Relaxed point defects in V2O5 (Pnma)

Each is one defect in a periodic cell, named by the atoms that it adds and removes. Nearby atoms may have rearranged, and its site needn't be the most stable one. Unless it was free, the lattice is the bulk crystal's, which may come from another functional.

C in place of one O atom (CO59V24), loosely relaxed in r2SCAN+rVV10:
84
Lattice="0 0 9.849 9.8973 0 0 0 10.6659 0" pbc="T T T"
V 1.176 0.89 0.198
V 3.682 4.441 0.202
V 3.68 7.999 0.201
O 0.62 2.672 0.267
O 0.621 9.773 0.264
O 4.205 6.222 0.419
O 4.193 2.687 0.517
O 0.57 6.223 0.456
O 4.197 9.755 0.508
V 3.681 0.888 0.564
V 0.659 4.429 1.019
V 0.655 8.017 1.017
O 7.034 2.632 1.144
O 7.047 6.222 1.133
O 7.031 9.808 1.145
O 2.357 4.436 1.448
O 2.355 8.012 1.445
C 2.309 0.886 1.836
O 1.181 0.887 2.304
O 4.974 0.886 2.449
O 9.797 4.345 2.429
O 9.795 8.102 2.427
O 4.842 4.466 2.513
O 4.841 7.979 2.514
O 7.335 4.424 3.44
O 7.335 8.019 3.441
O 7.407 0.889 3.545
O 2.187 6.222 3.73
V 5.673 0.888 3.9
O 2.268 2.691 3.927
V 5.627 4.444 3.901
V 5.627 8 3.902
O 2.266 9.752 3.929
O 9.214 6.222 4.441
O 9.224 2.643 4.521
O 5.571 2.656 4.517
O 5.589 6.222 4.535
O 5.572 9.787 4.519
O 9.223 9.801 4.522
V 8.658 4.44 4.654
V 8.658 8.003 4.655
V 8.667 0.889 4.832
V 1.264 6.222 5.029
V 1.267 2.685 5.176
O 0.711 4.457 5.228
O 0.71 7.987 5.23
V 1.266 9.759 5.178
O 0.719 0.889 5.33
O 4.283 0.888 5.37
O 4.309 4.437 5.406
O 4.308 8.006 5.406
V 4.215 2.657 6.014
O 7.799 4.469 5.997
V 4.237 6.221 6.008
O 7.799 7.973 5.997
V 4.215 9.785 6.016
O 7.789 0.891 6.161
O 2.501 6.221 6.335
O 2.502 2.659 6.481
O 2.502 9.785 6.482
O 9.862 2.864 7.242
O 9.862 9.581 7.241
O 4.977 2.642 7.417
O 0 6.221 7.391
O 4.941 6.221 7.441
O 4.977 9.801 7.418
O 7.417 2.683 8.395
O 7.409 6.219 8.388
O 7.417 9.762 8.394
V 9.152 2.717 8.673
O 2.803 4.418 8.718
O 2.805 8.02 8.715
V 9.15 9.73 8.671
V 9.134 6.223 8.794
O 2.581 0.891 8.985
O 9.349 0.89 9.033
O 9.184 4.454 9.412
O 9.182 7.991 9.411
O 5.573 0.89 9.489
O 5.601 4.435 9.485
O 5.602 8.007 9.483
V 6.14 2.642 9.673
V 6.148 6.221 9.665
V 6.138 9.798 9.674

C in place of one O atom (CO59V24, charge +2), loosely relaxed in r2SCAN+rVV10:
84
Lattice="0 0 9.849 9.8973 0 0 0 10.6659 0" pbc="T T T"
V 3.666 4.457 0.142
V 3.678 7.998 0.14
O 4.167 6.226 0.302
O 0.538 2.679 0.4
O 4.285 2.684 0.436
O 0.606 6.231 0.377
O 0.582 9.829 0.385
O 4.269 9.788 0.465
V 4.016 0.873 0.785
V 0.563 0.915 1.025
V 0.668 4.48 1.025
O 7.031 6.231 1.044
V 0.661 8.025 0.989
O 7.176 9.702 1.003
O 7.129 2.764 1.064
O 2.365 0.947 1.305
O 2.38 4.397 1.412
O 2.38 8.039 1.377
O 4.824 0.911 2.437
O 4.848 4.458 2.44
O 9.832 4.463 2.447
O 4.89 8.014 2.427
O 9.824 8.016 2.406
O 9.798 0.921 2.478
O 7.372 4.463 3.312
O 7.362 0.897 3.361
O 7.387 8.019 3.394
O 2.115 9.839 3.61
O 2.146 6.233 3.689
V 5.671 4.484 3.808
V 5.677 8.012 3.818
V 5.711 0.895 3.861
O 5.632 6.242 4.437
O 9.25 6.251 4.443
O 9.229 9.798 4.44
O 5.675 2.674 4.459
O 9.21 2.699 4.512
O 5.663 9.809 4.467
V 8.677 0.883 4.63
V 8.638 4.515 4.558
V 8.677 8.018 4.639
V 1.289 6.267 5.029
V 1.27 9.799 4.959
O 0.694 0.94 5.231
O 0.722 4.44 5.234
O 0.761 8.036 5.214
O 4.418 0.908 5.327
O 4.404 4.461 5.343
O 4.393 8.026 5.352
V 0.833 2.719 5.706
O 7.757 0.88 5.936
O 2.545 2.675 5.903
V 4.345 2.695 5.898
O 7.75 4.511 5.887
V 4.311 9.785 5.948
V 4.311 6.242 5.951
O 7.811 8.012 5.976
O 2.57 9.822 6.196
O 2.573 6.219 6.279
O 0.106 2.7 7.311
O 0.053 6.205 7.304
O 0.052 9.837 7.341
O 4.861 2.629 7.415
O 5.005 6.234 7.391
O 4.922 9.864 7.431
O 2.177 0.991 7.966
O 7.459 2.704 8.325
O 7.473 6.215 8.321
O 7.447 9.8 8.27
O 2.825 8.105 8.647
C 2.987 0.91 8.749
O 2.769 4.349 8.673
V 9.193 6.239 8.712
V 9.16 9.786 8.727
V 9.112 2.705 8.786
O 9.249 8.019 9.318
O 9.163 0.939 9.387
O 9.216 4.443 9.37
O 5.595 4.456 9.388
O 5.607 8.013 9.395
O 5.686 0.895 9.542
V 6.163 2.712 9.644
V 6.17 6.234 9.553
V 6.225 9.752 9.569

C in place of one O atom (CO59V24, charge +4), loosely relaxed in r2SCAN+rVV10:
84
Lattice="0 0 9.849 9.8973 0 0 0 10.6659 0" pbc="T T T"
V 3.666 4.451 0.181
V 3.665 7.98 0.179
O 4.173 6.219 0.319
O 0.535 2.673 0.411
O 4.29 2.657 0.443
O 0.597 6.224 0.388
O 0.581 9.839 0.4
O 4.238 9.811 0.469
V 4.016 0.869 0.783
V 0.561 0.906 1.024
O 7.16 2.76 0.992
V 0.664 4.474 1.039
V 0.661 8.013 1.002
O 7.171 9.704 0.974
O 7.013 6.245 1.057
O 2.372 0.964 1.308
O 2.378 4.374 1.435
O 2.373 8.032 1.421
O 4.854 4.441 2.429
O 4.883 8.031 2.425
O 9.805 8.01 2.404
O 4.814 0.905 2.451
O 9.803 0.929 2.477
O 9.83 4.456 2.459
O 7.357 0.926 3.319
O 7.373 4.435 3.283
O 7.385 8.03 3.379
O 2.054 9.859 3.606
O 2.135 6.23 3.704
V 5.682 4.482 3.793
V 5.68 8.007 3.809
V 5.718 0.889 3.859
O 5.619 6.239 4.416
O 5.691 2.665 4.464
O 9.206 2.691 4.543
O 9.246 6.244 4.455
O 5.665 9.82 4.461
O 9.215 9.805 4.465
V 8.651 0.872 4.607
V 8.625 4.514 4.55
V 8.663 8.007 4.637
V 1.291 6.277 5.048
V 1.26 9.802 4.979
O 0.677 0.956 5.247
O 0.705 4.431 5.247
O 0.751 8.036 5.214
O 4.43 0.914 5.339
O 4.422 4.451 5.342
O 4.429 8.03 5.375
V 0.84 2.721 5.696
O 7.703 0.877 5.891
O 2.544 2.678 5.867
V 4.359 2.7 5.885
O 7.712 4.514 5.86
V 4.317 6.246 5.956
O 7.79 7.998 5.967
V 4.326 9.788 5.964
O 2.585 9.825 6.188
O 2.584 6.21 6.29
O 0.156 2.711 7.336
O 0.06 6.201 7.309
O 0.072 9.851 7.34
O 4.864 2.636 7.406
O 5.014 6.223 7.391
O 4.92 9.878 7.453
O 2.21 1.011 7.943
O 7.462 9.816 8.245
O 7.487 2.676 8.273
O 7.48 6.216 8.331
C 2.999 0.924 8.744
O 2.79 4.341 8.702
V 9.199 6.254 8.712
O 2.804 8.092 8.694
V 9.169 9.791 8.717
V 9.124 2.714 8.778
O 9.269 8.027 9.307
O 9.168 0.946 9.384
O 5.603 4.445 9.404
O 9.219 4.43 9.363
O 5.592 8.022 9.403
V 6.233 9.75 9.534
O 5.668 0.9 9.561
V 6.18 2.722 9.586
V 6.17 6.245 9.558

C in place of one O atom (CO59V24, charge -1, atomic moments summing to 0.7 μB), loosely relaxed in r2SCAN+rVV10:
84
Lattice="0 0 9.849 9.8973 0 0 0 10.6659 0" pbc="T T T"
V 3.617 0.888 0.248
V 3.689 4.44 0.161
V 3.689 8.002 0.16
O 0.633 2.691 0.435
O 4.237 2.697 0.357
O 0.597 6.221 0.448
O 4.267 6.221 0.351
O 4.236 9.745 0.355
O 0.632 9.751 0.436
V 0.814 0.888 1.034
V 0.683 4.442 1.071
O 7.077 6.221 1.148
V 0.683 8 1.071
O 7.018 2.648 1.171
O 7.017 9.795 1.17
O 2.405 4.487 1.432
O 2.405 7.955 1.431
O 2.435 0.889 1.66
O 9.849 0.888 2.404
O 4.91 0.887 2.455
O 4.881 4.45 2.474
O 9.845 4.436 2.501
O 4.881 7.994 2.474
O 9.847 8.006 2.501
O 7.377 0.888 3.443
O 7.365 7.992 3.449
O 7.365 4.449 3.451
O 2.189 2.698 3.837
O 2.171 6.22 3.819
O 2.189 9.743 3.835
V 5.661 0.888 3.862
V 5.649 4.444 3.871
V 5.65 7.998 3.871
O 5.597 2.666 4.487
O 9.227 2.666 4.523
O 5.592 6.221 4.498
O 9.218 6.22 4.535
O 5.598 9.776 4.488
O 9.227 9.774 4.523
V 8.678 0.887 4.683
V 8.667 4.44 4.692
V 8.667 8 4.691
V 1.266 2.671 5.137
V 1.261 6.221 5.13
V 1.266 9.77 5.136
O 0.722 0.887 5.279
O 0.715 4.445 5.307
O 0.715 7.996 5.307
O 4.324 0.888 5.353
O 4.313 4.44 5.365
O 4.313 8.002 5.365
O 7.792 0.888 6.011
V 4.259 2.662 5.981
O 7.783 4.435 6.021
V 4.255 6.221 5.984
O 7.782 8.007 6.019
V 4.26 9.779 5.981
O 2.543 2.633 6.412
O 2.54 6.221 6.397
O 2.544 9.808 6.411
O 0.05 2.695 7.352
O 5.03 2.661 7.378
O 0.056 6.221 7.38
O 5.02 6.221 7.384
O 0.051 9.746 7.353
O 5.03 9.781 7.378
O 7.491 2.651 8.428
O 7.481 6.221 8.397
O 7.492 9.789 8.427
O 2.802 4.45 8.681
O 2.802 7.992 8.68
C 2.494 0.888 8.82
V 9.213 2.661 8.78
V 9.198 6.221 8.794
V 9.213 9.781 8.78
O 9.33 0.888 9.346
O 9.253 4.444 9.415
O 9.253 7.998 9.417
O 5.622 0.888 9.451
O 5.659 4.445 9.457
O 5.659 7.998 9.457
V 6.166 2.648 9.671
V 6.193 6.221 9.666
V 6.166 9.796 9.67

C in place of one O atom (CO59V24, charge +1, atomic moments summing to 0.9 μB), loosely relaxed in r2SCAN+rVV10:
84
Lattice="0 0 9.849 9.8973 0 0 0 10.6659 0" pbc="T T T"
V 1.189 0.89 0.132
O 0.676 2.679 0.238
O 0.675 9.766 0.238
V 3.676 4.449 0.255
V 3.675 7.992 0.253
O 0.57 6.222 0.448
O 4.195 6.221 0.437
O 4.18 2.652 0.568
O 4.181 9.789 0.566
V 3.753 0.887 0.69
V 0.644 4.431 1.007
V 0.644 8.014 1.006
O 7.058 2.617 1.125
O 7.05 6.222 1.124
O 7.058 9.825 1.125
O 2.344 4.429 1.471
O 2.344 8.016 1.47
C 2.23 0.886 1.935
O 1.073 0.891 2.253
O 9.769 4.332 2.402
O 9.77 8.113 2.402
O 4.969 0.887 2.451
O 4.832 4.46 2.519
O 4.832 7.983 2.52
O 7.327 4.424 3.446
O 7.328 8.02 3.446
O 7.399 0.889 3.547
O 2.186 6.222 3.72
V 5.676 0.888 3.912
O 2.253 2.666 3.884
V 5.622 4.445 3.908
V 5.623 7.998 3.908
O 2.252 9.778 3.883
O 9.211 6.222 4.443
O 9.219 2.642 4.518
O 5.575 2.652 4.529
O 5.582 6.222 4.541
O 5.576 9.791 4.53
O 9.219 9.802 4.519
V 8.652 4.442 4.661
V 8.652 8.001 4.661
V 8.663 0.889 4.837
V 1.266 6.222 5.02
V 1.269 2.684 5.149
V 1.269 9.76 5.149
O 0.714 4.452 5.208
O 0.714 7.992 5.209
O 0.715 0.889 5.318
O 4.302 0.888 5.385
O 4.319 4.434 5.423
O 4.319 8.009 5.423
V 4.225 2.659 6.032
O 7.799 4.469 6.007
V 4.237 6.221 6.024
O 7.799 7.974 6.007
V 4.225 9.784 6.032
O 7.787 0.89 6.167
O 2.498 6.221 6.332
O 2.5 2.654 6.456
O 2.5 9.789 6.455
O 9.857 2.871 7.229
O 9.857 9.574 7.229
O 4.962 2.643 7.45
O 9.89 6.221 7.384
O 4.931 6.221 7.465
O 4.961 9.801 7.45
O 7.426 2.662 8.384
O 7.401 6.221 8.385
O 7.425 9.781 8.383
V 9.162 2.726 8.661
V 9.161 9.719 8.66
O 2.83 4.408 8.753
V 9.125 6.222 8.783
O 2.829 8.033 8.752
O 2.644 0.889 9.048
O 9.386 0.889 9.026
O 9.18 4.448 9.403
O 9.181 7.996 9.402
O 5.558 0.889 9.504
O 5.594 4.421 9.524
O 5.594 8.021 9.523
V 6.158 2.64 9.66
V 6.143 6.221 9.663
V 6.157 9.803 9.66

C in place of one O atom (CO59V24, charge +3, atomic moments summing to 1 μB), loosely relaxed in r2SCAN+rVV10:
84
Lattice="0 0 9.849 9.8973 0 0 0 10.6659 0" pbc="T T T"
V 3.671 4.449 0.142
V 3.677 7.998 0.146
O 4.193 6.222 0.293
O 0.526 2.701 0.398
O 4.298 2.695 0.415
O 0.594 6.234 0.372
O 0.57 9.824 0.378
O 4.287 9.767 0.44
V 3.978 0.864 0.793
V 0.547 0.928 1.048
O 7.141 2.77 1.03
V 0.666 4.485 1.023
O 7.042 6.234 1.042
V 0.662 8.038 0.982
O 7.168 9.694 1.016
O 2.33 0.967 1.337
O 2.381 4.4 1.404
O 2.38 8.024 1.386
O 4.847 4.458 2.431
O 9.829 4.459 2.447
O 4.88 8.004 2.423
O 9.818 8.017 2.396
O 4.8 0.91 2.454
O 9.771 0.917 2.501
O 7.338 0.913 3.329
O 7.368 4.445 3.294
O 7.381 8.02 3.379
O 2.099 9.836 3.64
O 2.152 6.22 3.709
V 5.672 4.487 3.794
V 5.672 8.008 3.806
V 5.694 0.894 3.852
O 5.618 6.239 4.425
O 9.252 6.242 4.445
O 5.64 9.814 4.45
O 5.67 2.675 4.457
O 9.195 2.688 4.547
V 8.631 4.511 4.543
O 9.228 9.797 4.457
V 8.658 0.864 4.583
V 8.67 8.007 4.623
V 1.293 6.27 5.045
V 1.268 9.797 4.993
O 0.686 0.956 5.24
O 0.711 4.426 5.234
O 0.757 8.029 5.205
O 4.405 0.917 5.337
O 4.41 4.455 5.343
O 4.397 8.025 5.351
V 0.825 2.717 5.714
O 7.747 0.859 5.895
O 2.527 2.686 5.916
V 4.345 2.7 5.883
O 7.739 4.515 5.867
V 4.304 6.249 5.949
V 4.311 9.784 5.95
O 7.806 7.998 5.96
O 2.572 9.811 6.22
O 2.573 6.209 6.299
O 0.128 2.718 7.309
O 0.063 6.197 7.297
O 0.053 9.845 7.334
O 4.873 2.631 7.391
O 5.016 6.233 7.374
O 4.945 9.859 7.418
O 2.138 0.993 7.961
O 7.47 2.68 8.287
O 7.479 6.212 8.305
O 7.452 9.82 8.276
C 2.948 0.909 8.744
O 2.789 4.354 8.662
V 9.195 6.258 8.699
O 2.82 8.092 8.653
V 9.163 9.8 8.724
V 9.111 2.717 8.787
O 9.215 4.447 9.35
O 9.253 8.023 9.297
O 9.163 0.961 9.378
O 5.616 4.452 9.378
O 5.621 8.008 9.388
O 5.683 0.903 9.563
V 6.168 2.713 9.617
V 6.181 6.241 9.552
V 6.224 9.754 9.581
